Relaxed structures from a DFT study of interstitial H in amorphous In-Ga oxide (In:Ga = 2:1)

They can include metastable forms and reference structures, such as a clean host or a free molecule. Learned potentials proposed many of the starting structures, and made any amorphous part.

A periodic cell (Ga24HIn48O108, charge +1), relaxed in r2SCAN:
181
Lattice="13.109 0 0 0 13.109 0 0 0 13.109" pbc="T T T"
In 10.43 1.123 0.047
O 5.76 6.791 0.044
O 8.428 8.387 0.045
In 7.808 6.384 0.056
O 6.301 0.945 0.156
O 1.575 9.801 0.245
In 3.68 10.237 0.236
In 0.221 11.358 0.46
O 8.875 12.691 0.528
In 4.251 0.919 0.577
O 1.013 5.029 0.568
O 4.263 3.078 0.716
O 8.771 2.209 0.753
O 7.135 4.306 0.811
Ga 10.42 9.154 0.868
O 3.428 12.173 0.925
O 1.058 2.077 1.019
O 11.377 7.528 0.999
O 10.881 4.645 1.06
In 7.067 9.711 1.188
In 0.542 7.251 1.402
In 12.792 3.79 1.539
In 2.758 4.614 1.633
O 11.827 10.268 1.644
O 4.865 9.46 1.738
In 9.066 3.979 1.789
In 7.459 0.504 1.904
Ga 5.71 3.739 1.862
In 4.776 7.322 1.862
O 9.118 10.139 1.86
O 2.636 6.858 1.96
O 6.441 11.69 1.978
In 10.327 11.92 2.004
O 8.894 6.098 2.128
O 11.227 0.697 2.152
O 0.881 12.3 2.219
O 4.627 5.143 2.395
Ga 10.803 6.481 2.531
O 6.761 7.887 2.464
Ga 2.677 12.468 2.598
In 0.177 1.128 2.652
O 12.656 5.832 2.656
O 3.661 0.942 2.78
O 6.296 2.289 2.935
O 0.735 8.577 3.006
O 1.635 3.706 3.135
O 12.095 2.913 3.341
Ga 7.65 6.647 3.444
O 10.313 8.272 3.351
O 8.808 0.107 3.481
In 5.45 10.831 3.615
O 9.197 3.225 3.653
O 6.67 5.064 3.734
In 12.431 9.883 3.695
Ga 9.329 9.844 3.799
O 3.331 11.192 3.751
In 2.205 7.439 3.936
In 10.375 1.6 3.951
O 10.715 11.111 4.047
O 10.693 5.775 4.325
O 4.272 7.135 4.283
O 7.62 10.5 4.251
In 4.896 1.297 4.444
Ga 4.879 5.364 4.412
O 1.166 0.991 4.458
In 12.558 4.712 4.49
Ga 2.172 2.712 4.63
In 7.456 3.348 4.627
O 3.902 3.857 4.802
O 0.55 11.276 4.881
O 5.796 12.576 4.95
O 7.83 7.19 5.184
Ga 2.28 10.716 5.193
O 1.125 6.248 5.267
In 7.967 12.457 5.345
In 10.295 7.498 5.374
O 11.638 0.917 5.474
O 2.38 8.888 5.516
O 5.228 9.7 5.526
O 12.074 8.793 5.605
O 9.403 9.379 5.728
Ga 0.123 12.934 5.671
O 0.937 3.589 5.79
O 3.345 1.733 5.882
O 6.144 2.338 5.856
O 8.914 1.315 6
In 7.33 9.287 6.025
O 11.428 3.897 6.181
O 8.005 4.459 6.349
O 5.34 5.703 6.274
In 4.429 7.891 6.379
In 0.703 8.069 6.6
Ga 7.122 6.113 6.732
In 11.008 10.42 6.655
O 2.917 11.592 6.682
Ga 1.32 5.091 6.83
Ga 10.441 0.393 6.876
In 4.393 3.473 6.887
In 5.049 11.477 6.935
O 7.098 11.229 7.014
O 9.493 11.943 6.978
In 12.638 2.516 7.059
O 12.15 12.095 7.107
O 0.805 0.822 7.213
In 9.909 4.708 7.207
O 9.586 6.822 7.195
O 6.499 7.922 7.386
In 7.566 2.319 7.486
In 2.843 0.494 7.572
O 2.947 4.875 7.647
O 0.149 6.337 7.589
O 0.654 9.734 7.808
O 4.885 0.233 7.965
O 3.078 7.693 7.965
O 11.25 1.351 8.258
O 5.857 3.254 8.4
O 10.733 9.305 8.4
O 0.459 3.826 8.5
O 4.516 10.204 8.568
O 8.243 0.752 8.731
O 8.957 3.433 8.67
O 7.16 5.851 8.723
In 2.487 10.179 8.691
Ga 10.284 7.535 8.788
In 8.028 11.756 8.835
O 3.192 2.223 8.852
Ga 3.094 6.165 8.991
In 12.994 12.935 8.962
O 10.668 5.505 9.067
Ga 7.003 7.799 9.216
O 2.05 12.286 9.31
In 12.747 5.615 9.453
In 12.539 9.52 9.517
O 7.425 9.757 9.504
Ga 1.611 2.821 9.55
Ga 6.06 4.583 9.686
In 9.851 1.893 9.809
In 5.01 1.066 9.869
O 8.798 7.563 9.974
O 11.868 7.584 9.981
O 0.464 1.487 10.099
O 4.477 5.526 10.13
O 1.641 6.08 10.147
O 12.095 11.448 10.09
H 7.764 1.035 10.195
In 8.934 5.192 10.201
O 6.267 12.373 10.257
O 1.351 9.475 10.356
In 5.49 10.251 10.442
O 5.696 8.013 10.513
O 9.101 11.478 10.805
O 5.557 2.837 10.965
O 10.845 0.688 11.115
O 8.024 1.235 11.146
Ga 2.58 12.443 11.132
O 7.154 4.839 11.227
O 9.643 3.418 11.32
O 1.814 3.477 11.32
In 8.647 9.389 11.276
Ga 10.833 11.945 11.303
O 3.733 11.011 11.389
O 3.615 0.875 11.545
O 12.382 5.197 11.518
Ga 4.643 6.898 11.681
In 3.863 3.658 11.763
Ga 1.393 5.457 11.911
Ga 1.762 8.657 11.885
In 11.436 7.221 11.994
O 9.7 5.939 12.114
O 10.704 9.319 12.089
In 7.4 12.47 12.088
In 0.55 1.642 12.169
O 3.532 8.308 12.208
O 1.077 12.685 12.153
In 7.374 2.878 12.266
Ga 10.952 4.256 12.311
O 6.779 10.436 12.289
O 0.596 7.321 12.407
O 3.308 5.528 12.493
O 11.899 2.65 12.853
O 11.442 12.184 13.042

A periodic cell (Ga24HIn48O108, charge +1), relaxed in HSE06:
181
Lattice="13.109 0 0 0 13.109 0 0 0 13.109" pbc="T T T"
In 10.427 1.111 0.033
O 5.755 6.737 0.021
O 8.372 8.399 0.028
In 7.81 6.405 0.105
O 6.311 0.921 0.175
O 1.588 9.829 0.235
In 3.687 10.228 0.231
In 0.229 11.367 0.467
O 8.878 12.692 0.54
In 4.266 0.91 0.567
O 1.016 5.009 0.582
O 8.778 2.217 0.7
O 4.264 3.063 0.715
O 7.137 4.298 0.806
Ga 10.455 9.165 0.879
O 3.473 12.161 0.923
O 1.025 2.076 1.023
O 10.875 4.592 1.009
O 11.36 7.518 1.017
In 7.063 9.714 1.182
In 0.529 7.194 1.426
In 12.774 3.773 1.522
O 11.848 10.278 1.649
In 2.754 4.602 1.653
O 4.878 9.432 1.705
In 9.072 3.961 1.76
In 4.773 7.303 1.822
In 7.458 0.477 1.91
Ga 5.709 3.731 1.857
O 9.133 10.128 1.853
O 2.632 6.843 1.977
O 6.456 11.662 2.009
In 10.336 11.913 1.989
O 11.239 0.681 2.143
O 8.91 6.07 2.154
O 0.914 12.317 2.205
O 4.625 5.133 2.392
O 6.767 7.832 2.409
Ga 10.788 6.506 2.574
Ga 2.71 12.452 2.581
In 0.189 1.124 2.655
O 12.612 5.79 2.652
O 3.688 0.92 2.781
O 6.295 2.293 2.939
O 0.702 8.543 3.006
O 1.649 3.68 3.136
O 12.087 2.907 3.326
O 10.292 8.27 3.371
O 8.798 0.116 3.487
Ga 7.648 6.644 3.451
O 9.183 3.196 3.619
In 5.461 10.844 3.644
O 6.664 5.07 3.749
In 12.451 9.9 3.701
O 3.346 11.178 3.743
Ga 9.335 9.858 3.8
In 10.377 1.588 3.92
In 2.218 7.471 3.935
O 10.725 11.111 4.014
O 4.268 7.15 4.284
O 7.63 10.508 4.268
In 4.906 1.302 4.443
Ga 4.879 5.386 4.415
O 10.709 5.807 4.368
O 1.135 1.017 4.473
In 12.519 4.684 4.492
Ga 2.157 2.722 4.647
In 7.467 3.362 4.624
O 3.881 3.906 4.832
O 0.563 11.299 4.864
O 5.806 12.591 4.953
O 7.834 7.217 5.178
Ga 2.289 10.736 5.194
O 1.131 6.283 5.256
In 10.299 7.531 5.395
In 7.962 12.472 5.351
O 11.601 0.9 5.46
O 2.366 8.909 5.51
O 5.241 9.71 5.543
O 12.074 8.826 5.606
O 9.41 9.404 5.737
Ga 0.103 12.948 5.673
O 6.144 2.365 5.844
O 0.919 3.619 5.794
O 3.352 1.75 5.869
O 8.873 1.316 6.01
In 7.343 9.315 6.039
O 11.421 3.891 6.2
O 8.013 4.486 6.332
O 5.351 5.753 6.269
In 4.453 7.889 6.377
In 0.693 8.086 6.583
Ga 7.136 6.138 6.724
In 11.002 10.439 6.677
O 2.938 11.627 6.661
Ga 1.347 5.135 6.787
Ga 10.408 0.428 6.865
In 4.393 3.49 6.873
O 7.095 11.255 7.025
In 5.047 11.483 6.96
O 9.499 11.96 6.977
In 12.643 2.54 7.094
O 12.176 12.084 7.106
O 0.798 0.838 7.212
In 9.904 4.719 7.207
O 9.603 6.827 7.194
O 6.526 7.949 7.386
In 7.55 2.332 7.489
In 2.838 0.506 7.558
O 2.941 4.869 7.648
O 0.196 6.354 7.601
O 0.686 9.708 7.832
O 4.865 0.233 7.984
O 3.123 7.685 7.962
O 11.242 1.355 8.244
O 5.844 3.288 8.379
O 10.779 9.282 8.385
O 0.434 3.815 8.543
O 8.957 3.435 8.639
O 4.506 10.23 8.587
O 8.233 0.767 8.734
O 7.168 5.877 8.716
In 2.492 10.162 8.727
Ga 10.287 7.532 8.799
O 3.166 2.198 8.861
In 8.007 11.78 8.85
In 13.006 12.918 8.95
Ga 3.086 6.163 8.987
O 10.666 5.52 9.067
Ga 7.009 7.82 9.216
O 2.042 12.262 9.312
In 12.752 5.625 9.45
In 12.555 9.504 9.522
O 7.426 9.779 9.515
Ga 1.594 2.803 9.565
Ga 6.059 4.611 9.652
In 9.846 1.897 9.786
In 4.972 1.042 9.889
O 8.799 7.588 9.968
O 11.864 7.584 10.008
O 0.462 1.454 10.108
O 4.485 5.551 10.125
O 12.099 11.436 10.077
H 7.757 1.051 10.199
In 8.939 5.195 10.207
O 1.642 6.063 10.155
O 6.27 12.383 10.263
O 1.352 9.442 10.371
In 5.5 10.265 10.448
O 5.704 8.035 10.514
O 9.104 11.467 10.805
O 5.513 2.799 10.972
O 10.798 0.677 11.104
O 8.009 1.243 11.147
Ga 2.571 12.414 11.134
O 7.158 4.765 11.174
O 9.686 3.429 11.256
O 1.822 3.452 11.33
In 8.638 9.392 11.285
Ga 10.837 11.945 11.284
O 3.732 10.986 11.387
O 12.378 5.204 11.517
O 3.613 0.827 11.555
Ga 4.649 6.906 11.662
In 3.861 3.664 11.772
Ga 1.395 5.453 11.924
Ga 1.755 8.644 11.914
In 11.408 7.197 12.011
O 9.66 5.943 12.12
O 10.682 9.285 12.11
In 7.416 12.477 12.083
In 0.563 1.626 12.173
O 3.525 8.288 12.22
O 1.084 12.681 12.167
In 7.344 2.87 12.255
Ga 10.975 4.215 12.281
O 6.779 10.468 12.295
O 0.593 7.31 12.444
O 3.298 5.514 12.488
O 11.906 2.609 12.82
O 11.445 12.17 13.026

A periodic cell (Ga24HIn48O108, charge -1), relaxed in r2SCAN:
181
Lattice="13.109 0 0 0 13.109 0 0 0 13.109" pbc="T T T"
In 7.725 6.32 0.01
In 10.432 1.186 0.113
O 5.68 6.764 0.117
O 8.328 8.309 0.085
O 6.327 0.91 0.164
O 1.609 9.786 0.199
In 3.7 10.215 0.199
In 0.307 11.368 0.405
O 0.993 5.013 0.544
In 4.303 0.836 0.601
O 8.939 12.715 0.554
O 4.251 2.987 0.719
O 8.762 2.201 0.841
O 7.092 4.244 0.792
O 3.411 12.133 0.933
O 1.004 2.032 0.985
O 11.428 7.439 0.989
Ga 10.464 9.064 0.991
O 10.839 4.658 1.154
In 7.051 9.705 1.217
In 0.549 7.215 1.382
In 12.805 3.781 1.567
In 2.774 4.6 1.576
O 11.913 10.206 1.576
O 4.846 9.456 1.73
O 9.122 10.164 1.798
In 7.482 0.502 1.912
Ga 5.683 3.67 1.854
In 8.994 3.97 1.855
O 2.633 6.814 1.935
In 4.769 7.317 1.945
In 10.428 11.881 1.905
O 6.423 11.708 2.019
O 8.806 6.075 2.099
O 11.237 0.696 2.178
O 0.883 12.25 2.23
O 4.623 5.065 2.431
Ga 10.783 6.363 2.43
In 0.186 1.103 2.648
O 6.729 7.926 2.559
Ga 2.68 12.425 2.613
O 12.702 5.793 2.664
O 3.674 0.887 2.79
O 6.284 2.263 2.957
O 0.778 8.567 2.964
O 1.666 3.628 3.067
O 10.244 8.262 3.208
O 12.097 2.91 3.363
O 8.776 0.208 3.518
Ga 7.632 6.64 3.466
In 12.521 9.925 3.633
In 5.452 10.823 3.649
O 9.214 3.235 3.718
Ga 9.332 9.868 3.745
O 6.668 5.05 3.807
O 3.331 11.169 3.782
In 2.186 7.39 3.926
O 10.774 11.083 3.889
In 10.393 1.586 3.986
O 10.643 5.77 4.229
O 4.256 7.147 4.203
O 7.61 10.493 4.225
Ga 4.864 5.364 4.449
O 1.094 0.991 4.475
In 4.877 1.279 4.471
In 12.508 4.73 4.495
Ga 2.131 2.717 4.629
In 7.469 3.3 4.692
O 3.749 3.986 4.924
O 0.551 11.297 4.909
O 5.777 12.567 5.011
O 7.873 7.193 5.201
Ga 2.279 10.721 5.239
O 1.051 6.266 5.261
In 10.288 7.491 5.282
In 7.936 12.515 5.307
O 12.079 8.809 5.509
O 2.383 8.873 5.489
O 11.576 0.99 5.593
O 9.438 9.364 5.645
O 5.262 9.721 5.571
Ga 0.047 12.954 5.73
O 3.29 1.693 5.836
O 6.003 2.439 5.85
O 0.903 3.614 5.775
In 7.383 9.32 6.031
O 8.721 1.472 6.129
O 11.421 4.019 6.205
O 5.321 5.916 6.25
O 9.673 12.019 6.291
O 7.97 4.499 6.402
In 4.435 7.93 6.379
In 11.03 10.464 6.54
In 0.674 8.098 6.558
O 2.959 11.553 6.722
Ga 1.237 5.117 6.848
Ga 7.105 6.166 6.752
In 12.579 2.531 7.007
In 4.178 3.453 6.96
In 5.111 11.495 7.018
Ga 10.213 0.486 7.061
O 7.196 11.251 7.072
O 0.798 0.85 7.213
O 9.707 6.84 7.164
O 12.203 12.048 7.182
In 9.871 4.699 7.276
O 6.584 7.983 7.43
In 7.387 2.489 7.549
In 2.809 0.487 7.625
O 2.89 5.049 7.615
O 0.118 6.413 7.605
O 0.686 9.75 7.765
O 3.089 7.829 7.999
O 4.792 0.196 8.07
O 11.312 1.488 8.302
O 5.729 3.614 8.303
O 10.724 9.385 8.337
O 0.413 3.898 8.455
O 4.57 10.2 8.62
O 9.233 0.125 8.661
H 6.971 1.204 8.709
O 3.098 2.373 8.671
O 8.909 3.403 8.744
In 2.523 10.177 8.675
O 7.215 5.904 8.755
Ga 10.306 7.594 8.759
Ga 3.055 6.279 8.989
In 8.058 11.645 8.97
In 12.908 13.009 8.952
O 10.652 5.502 9.101
Ga 7.074 7.811 9.258
O 2.042 12.292 9.309
In 12.542 9.598 9.441
Ga 1.557 2.877 9.484
In 12.721 5.652 9.456
O 7.494 9.716 9.587
Ga 6.004 4.715 9.733
In 5.457 1.032 9.892
In 9.685 1.778 9.894
O 11.872 7.651 9.941
O 8.879 7.573 9.999
O 0.502 1.497 10.084
O 4.454 5.709 10.119
In 8.933 5.199 10.228
O 1.616 6.107 10.155
O 12.144 11.486 10.167
O 6.374 12.226 10.236
O 1.343 9.48 10.317
In 5.519 10.198 10.506
O 5.821 8.013 10.622
O 5.604 2.969 10.885
O 7.904 1.248 11.048
O 9.158 11.406 10.987
Ga 2.664 12.53 11.072
O 10.902 0.747 11.21
O 1.77 3.466 11.28
O 7.142 4.989 11.283
Ga 10.862 11.998 11.347
O 9.571 3.413 11.41
In 8.662 9.343 11.391
O 3.776 11.064 11.394
O 3.786 0.936 11.479
O 12.35 5.208 11.517
Ga 4.649 6.872 11.697
In 3.818 3.437 11.756
Ga 1.749 8.641 11.833
Ga 1.42 5.414 11.894
In 11.45 7.237 11.962
In 0.458 1.644 12.137
O 9.723 5.939 12.14
O 3.526 8.296 12.117
In 7.505 12.51 12.067
In 7.439 2.864 12.23
O 10.685 9.239 12.197
O 1.191 12.749 12.156
Ga 10.901 4.313 12.358
O 0.607 7.311 12.391
O 6.781 10.482 12.353
O 3.319 5.377 12.483
O 11.873 2.729 12.892
O 11.539 12.222 13.072

A periodic cell (Ga24HIn48O108, charge -1), relaxed in HSE06:
181
Lattice="13.109 0 0 0 13.109 0 0 0 13.109" pbc="T T T"
In 7.691 6.3 0.001
O 8.196 8.287 0.047
In 10.436 1.191 0.123
O 5.642 6.706 0.115
O 6.347 0.875 0.188
O 1.615 9.813 0.176
In 3.699 10.206 0.181
In 0.339 11.395 0.399
O 0.987 4.989 0.542
In 4.333 0.812 0.6
O 8.958 12.724 0.569
O 4.252 2.951 0.712
O 8.768 2.209 0.819
O 7.083 4.227 0.788
O 3.438 12.122 0.922
O 0.954 2.026 0.974
O 11.446 7.4 1.01
Ga 10.513 9.04 1.082
O 10.816 4.634 1.152
In 7.03 9.696 1.207
In 0.544 7.161 1.396
In 12.789 3.761 1.55
In 2.769 4.589 1.577
O 11.949 10.214 1.584
O 4.845 9.428 1.68
Ga 5.668 3.648 1.846
O 9.121 10.158 1.777
In 7.492 0.476 1.923
In 8.972 3.956 1.857
O 2.622 6.789 1.95
In 4.756 7.305 1.935
In 10.46 11.857 1.858
O 6.434 11.682 2.049
O 8.797 6.057 2.107
O 11.245 0.676 2.172
O 0.921 12.273 2.212
O 4.615 5.038 2.436
Ga 10.78 6.308 2.411
In 0.197 1.102 2.649
O 6.704 7.912 2.56
Ga 2.717 12.407 2.603
O 12.703 5.728 2.659
O 3.721 0.851 2.792
O 6.285 2.269 2.962
O 0.746 8.526 2.968
O 1.701 3.577 3.053
O 10.24 8.295 3.171
O 12.092 2.901 3.349
O 8.743 0.25 3.549
Ga 7.62 6.644 3.466
In 12.536 9.935 3.638
O 9.205 3.218 3.714
Ga 9.33 9.898 3.733
In 5.473 10.842 3.684
O 6.657 5.063 3.826
O 3.353 11.15 3.778
In 2.173 7.387 3.93
O 10.778 11.096 3.85
In 10.399 1.575 3.963
O 10.66 5.801 4.223
O 4.232 7.144 4.192
O 7.617 10.51 4.248
O 1.072 1.004 4.481
In 4.894 1.282 4.476
In 12.484 4.709 4.495
Ga 4.855 5.373 4.457
Ga 2.126 2.722 4.642
In 7.467 3.323 4.692
O 0.575 11.306 4.883
O 3.733 4.019 4.967
O 5.788 12.578 5.033
O 7.9 7.205 5.191
Ga 2.295 10.723 5.24
O 1.031 6.278 5.264
In 10.278 7.513 5.258
In 7.938 12.534 5.33
O 12.071 8.834 5.498
O 2.372 8.873 5.486
O 11.557 0.995 5.589
O 9.445 9.381 5.631
O 5.277 9.723 5.589
Ga 0.04 12.96 5.721
O 3.298 1.696 5.82
O 6.007 2.461 5.84
O 0.886 3.626 5.773
In 7.398 9.34 6.04
O 8.689 1.467 6.171
O 11.413 4.023 6.211
O 5.336 5.976 6.237
O 9.682 12.033 6.293
O 7.977 4.522 6.402
In 4.435 7.941 6.367
In 0.65 8.107 6.538
In 11.021 10.475 6.546
Ga 7.114 6.19 6.75
O 2.982 11.565 6.71
Ga 1.229 5.129 6.845
In 12.567 2.532 7.005
In 4.151 3.45 6.973
In 5.119 11.509 7.045
Ga 10.181 0.512 7.064
O 9.764 6.847 7.147
O 7.199 11.26 7.089
O 0.795 0.857 7.206
O 12.244 12.021 7.159
In 9.874 4.716 7.28
O 6.641 8.001 7.436
In 2.807 0.485 7.619
In 7.368 2.525 7.55
O 2.876 5.057 7.622
O 0.15 6.438 7.628
O 0.719 9.723 7.776
O 3.142 7.838 8.012
O 4.782 0.205 8.092
O 11.305 1.477 8.289
O 5.712 3.647 8.29
O 10.759 9.38 8.323
O 0.386 3.904 8.456
O 3.054 2.377 8.634
O 4.57 10.232 8.642
O 9.239 0.111 8.68
H 6.98 1.234 8.715
O 8.914 3.407 8.731
In 2.534 10.168 8.693
O 7.216 5.915 8.764
Ga 10.316 7.601 8.758
In 12.908 13.004 8.926
Ga 3.049 6.288 8.989
In 8.059 11.647 8.988
O 10.649 5.517 9.104
Ga 7.088 7.826 9.268
O 2.048 12.289 9.304
In 12.559 9.598 9.43
Ga 1.527 2.871 9.472
In 12.718 5.669 9.462
O 7.509 9.73 9.614
Ga 5.994 4.731 9.732
In 5.479 1.026 9.905
In 9.663 1.779 9.889
O 8.888 7.588 9.991
O 11.866 7.667 9.964
O 0.477 1.487 10.075
O 4.454 5.736 10.123
O 12.136 11.489 10.141
In 8.933 5.214 10.224
O 1.613 6.093 10.163
O 6.394 12.236 10.24
O 1.343 9.471 10.322
In 5.538 10.218 10.513
O 5.827 8.036 10.623
O 5.589 2.973 10.878
O 9.172 11.393 11.01
O 7.885 1.256 11.053
Ga 2.68 12.53 11.062
O 10.857 0.753 11.222
O 1.771 3.437 11.268
O 7.147 4.977 11.273
Ga 10.869 12.014 11.332
O 9.561 3.424 11.387
In 8.658 9.342 11.424
O 3.785 11.059 11.388
O 3.815 0.92 11.473
O 12.33 5.218 11.515
Ga 4.656 6.893 11.683
In 3.811 3.41 11.766
Ga 1.733 8.633 11.843
Ga 1.429 5.399 11.899
In 11.434 7.231 11.977
In 0.454 1.65 12.123
O 9.707 5.936 12.145
O 3.507 8.28 12.113
In 7.529 12.516 12.073
In 7.452 2.878 12.218
O 1.214 12.772 12.151
Ga 10.885 4.312 12.347
O 10.639 9.184 12.278
O 0.606 7.304 12.414
O 6.781 10.521 12.361
O 3.301 5.327 12.488
O 11.861 2.73 12.869
O 11.568 12.213 13.051

A periodic cell (Ga24HIn48O108, charge +1), relaxed in r2SCAN:
181
Lattice="13.109 0 0 0 13.109 0 0 0 13.109" pbc="T T T"
In 10.447 1.129 0.046
O 5.725 6.778 0.048
O 8.376 8.36 0.028
O 6.26 0.908 0.174
O 1.561 9.778 0.25
In 3.657 10.233 0.224
In 0.226 11.363 0.45
O 8.881 12.679 0.5
O 1.028 5.027 0.554
In 4.227 0.897 0.688
O 8.778 2.19 0.804
O 4.255 3.071 0.787
O 7.144 4.315 0.832
Ga 10.436 9.174 0.863
O 10.875 4.602 0.989
O 11.361 7.541 1.005
O 3.403 12.131 0.993
O 1.062 2.111 1.058
In 7.058 9.698 1.169
In 0.541 7.248 1.392
In 12.77 3.793 1.495
In 2.745 4.584 1.64
O 11.827 10.285 1.648
O 4.846 9.447 1.723
In 9.09 3.993 1.793
In 7.46 0.48 1.874
Ga 5.695 3.763 1.858
In 4.765 7.311 1.856
O 9.118 10.125 1.854
O 2.63 6.859 1.967
O 6.44 11.664 1.982
In 10.32 11.924 2.001
O 11.215 0.698 2.164
O 8.918 6.102 2.163
O 0.839 12.303 2.235
O 4.598 5.149 2.426
O 6.731 7.895 2.5
O 12.628 5.824 2.616
Ga 10.8 6.523 2.567
Ga 2.628 12.438 2.645
In 0.16 1.146 2.67
O 3.607 0.925 2.816
O 6.261 2.292 2.933
O 0.71 8.566 3.01
O 1.623 3.749 3.196
O 12.079 2.919 3.314
Ga 7.641 6.643 3.443
O 10.345 8.292 3.376
O 8.785 0.085 3.464
In 5.433 10.809 3.591
O 9.184 3.237 3.661
O 6.642 5.07 3.731
In 12.433 9.899 3.699
Ga 9.325 9.847 3.796
O 3.322 11.187 3.798
In 2.17 7.424 3.947
In 10.349 1.6 3.965
O 10.706 11.119 4.057
O 7.609 10.479 4.25
In 4.868 1.304 4.43
Ga 4.847 5.318 4.435
O 10.736 5.799 4.359
O 4.216 7.078 4.363
O 1.189 0.992 4.461
In 12.598 4.697 4.458
In 7.4 3.335 4.554
Ga 2.171 2.702 4.666
O 3.92 3.768 4.822
O 0.553 11.292 4.903
O 5.771 12.566 4.965
O 7.797 7.162 5.199
Ga 2.27 10.727 5.24
O 1.074 6.242 5.273
In 7.955 12.436 5.332
In 10.348 7.52 5.396
O 11.672 0.928 5.46
O 2.362 8.896 5.518
O 5.211 9.652 5.496
O 12.096 8.825 5.627
O 9.398 9.374 5.728
Ga 0.141 12.954 5.678
O 0.934 3.563 5.826
O 8.996 1.279 5.929
O 3.37 1.667 5.937
O 6.162 2.272 5.862
In 7.322 9.224 5.999
O 11.421 3.883 6.145
O 8.048 4.44 6.297
O 5.34 5.586 6.3
In 4.396 7.861 6.389
In 0.722 8.101 6.644
Ga 7.103 6.072 6.738
In 10.997 10.417 6.663
O 2.931 11.637 6.719
Ga 10.489 0.346 6.858
Ga 1.244 5.097 6.852
In 5.035 11.373 6.867
In 4.319 3.483 6.974
O 7.08 11.177 6.978
O 9.467 11.936 7.028
In 12.584 2.506 7.076
O 12.11 12.112 7.1
O 0.778 0.82 7.239
H 5.375 0.862 7.152
In 9.964 4.765 7.188
O 9.571 6.85 7.192
In 7.729 2.466 7.318
O 6.445 7.882 7.381
O 2.911 4.981 7.602
O 0.101 6.385 7.601
In 2.826 0.528 7.682
O 0.659 9.793 7.828
O 5.041 0.304 7.878
O 3.039 7.763 7.97
O 11.167 1.328 8.29
O 5.94 3.182 8.414
O 10.729 9.31 8.407
O 0.389 3.882 8.473
O 7.954 0.773 8.552
O 9.025 3.447 8.649
O 4.507 10.261 8.591
O 3.121 2.373 8.694
O 7.157 5.806 8.714
In 2.48 10.237 8.743
Ga 10.27 7.545 8.804
In 8.047 11.693 8.788
Ga 3.075 6.219 8.983
In 12.928 12.986 8.989
O 10.664 5.548 9.064
Ga 6.983 7.769 9.216
O 2.133 12.369 9.347
Ga 1.56 2.875 9.494
In 12.739 5.663 9.48
In 12.532 9.537 9.53
O 7.421 9.714 9.474
In 6.085 1.212 9.698
Ga 6.022 4.566 9.74
In 9.583 1.782 9.829
O 4.49 5.608 10.049
O 8.779 7.544 9.972
O 11.854 7.616 10.012
O 0.481 1.504 10.089
O 1.634 6.139 10.15
O 12.081 11.464 10.087
In 8.93 5.177 10.183
O 6.327 12.272 10.175
O 1.342 9.515 10.379
O 5.711 8.01 10.542
In 5.496 10.227 10.461
O 9.095 11.457 10.755
O 5.57 2.908 10.952
O 10.705 0.66 11.098
O 7.818 1.306 11.071
Ga 2.643 12.577 11.181
O 9.581 3.385 11.329
O 1.732 3.526 11.261
O 7.157 4.909 11.256
In 8.618 9.373 11.271
Ga 10.81 11.928 11.31
O 3.796 11.136 11.433
O 12.354 5.196 11.512
Ga 4.618 6.836 11.667
In 3.766 3.365 11.796
O 3.298 1.141 11.856
Ga 1.451 5.434 11.896
Ga 1.741 8.638 11.881
In 11.41 7.194 12.013
In 7.44 12.504 12.033
O 9.688 5.924 12.092
O 10.673 9.328 12.092
O 1.049 12.652 12.114
In 0.674 1.644 12.18
O 3.52 8.294 12.16
In 7.412 2.901 12.305
Ga 10.953 4.197 12.256
O 6.801 10.464 12.277
O 3.349 5.397 12.431
O 0.585 7.304 12.405
O 11.937 2.607 12.791
O 11.442 12.19 13.034
In 7.771 6.357 13.077
